Relaxed structures from a DFT study of ZrCl4 adsorbed on a free monolayer of WSe2

They can include metastable forms and reference structures, such as a clean host or a free molecule. Learned potentials proposed many of the starting structures, and made any amorphous part.

A slab (Cl4Se32W16Zr), relaxed in r2SCAN+rVV10 with the first atom held:
53
Lattice="13.1999 0 0 -6.5999 11.4314 0 0 0 24" pbc="T T F"
Se 1.65 0.953 5
Se 4.949 0.953 4.998
Se 8.25 0.953 4.998
Se 11.55 0.953 4.998
Se 0 3.811 5.001
Se 3.3 3.811 5.001
Se 6.6 3.812 5
Se 9.9 3.812 5
Se -1.651 6.668 5
Se 1.65 6.668 4.998
Se 4.951 6.668 5
Se 8.25 6.668 5.002
Se -3.301 9.525 5
Se 0 9.526 4.997
Se 3.3 9.526 4.997
Se 6.601 9.525 5
W -0.001 1.905 6.665
W 3.301 1.905 6.665
W 6.6 1.906 6.662
W 9.9 1.906 6.662
W -1.651 4.763 6.665
W 1.65 4.764 6.665
W 4.951 4.764 6.665
W 8.25 4.763 6.666
W -3.3 7.621 6.666
W 0 7.621 6.662
W 3.3 7.621 6.662
W 6.6 7.621 6.666
W -4.95 10.479 6.664
W -1.65 10.479 6.662
W 1.65 10.479 6.662
W 4.95 10.479 6.662
Se 1.65 0.953 8.329
Se 4.953 0.951 8.326
Se 8.25 0.953 8.327
Se 11.547 0.951 8.326
Se 0 3.81 8.329
Se 3.3 3.811 8.329
Se 6.599 3.809 8.33
Se 9.9 3.809 8.33
Se -1.649 6.669 8.33
Se 1.65 6.672 8.326
Se 4.949 6.669 8.33
Se 8.25 6.669 8.33
Se -3.299 9.527 8.329
Se 0 9.527 8.327
Se 3.3 9.527 8.327
Se 6.599 9.528 8.329
Cl -0.247 1.741 11.668
Cl 3.572 1.791 11.657
Cl 1.614 5.069 11.655
Zr 1.65 2.867 12.403
Cl 1.651 2.88 14.724

A slab (Cl4Se32W16Zr), relaxed in r2SCAN+rVV10 with the first atom held:
53
Lattice="13.1999 0 0 -6.5999 11.4314 0 0 0 24" pbc="T T F"
Se 1.65 0.953 5
Se 4.95 0.952 5.002
Se 8.25 0.952 5.002
Se 11.55 0.953 5.001
Se 0 3.81 5.001
Se 3.299 3.81 4.998
Se 6.599 3.809 4.997
Se 9.9 3.81 4.998
Se -1.649 6.669 5.002
Se 1.649 6.669 5.002
Se 4.948 6.669 4.997
Se 8.251 6.67 4.997
Se -3.299 9.527 5.001
Se 0 9.526 5.004
Se 3.299 9.527 5.002
Se 6.599 9.527 4.998
W 0 1.905 6.666
W 3.3 1.906 6.665
W 6.6 1.905 6.665
W 9.899 1.907 6.665
W -1.652 4.763 6.664
W 1.651 4.763 6.665
W 4.95 4.763 6.661
W 8.249 4.764 6.66
W -3.3 7.621 6.665
W 0 7.62 6.668
W 3.3 7.621 6.666
W 6.6 7.62 6.66
W -4.951 10.478 6.664
W -1.651 10.479 6.668
W 1.65 10.479 6.668
W 4.95 10.478 6.665
Se 1.651 0.952 8.329
Se 4.949 0.954 8.331
Se 8.25 0.955 8.331
Se 11.548 0.952 8.329
Se -0.001 3.812 8.329
Se 3.304 3.813 8.327
Se 6.6 3.812 8.327
Se 9.895 3.813 8.326
Se -1.652 6.667 8.331
Se 1.651 6.667 8.332
Se 4.951 6.668 8.327
Se 8.248 6.668 8.327
Se -3.302 9.526 8.331
Se 0 9.526 8.332
Se 3.301 9.526 8.332
Se 6.6 9.522 8.326
Cl 1.847 3.014 11.681
Cl 11.236 2.997 11.685
Cl 6.554 11.136 11.685
Zr -0.053 1.906 12.436
Cl -0.055 1.908 14.758
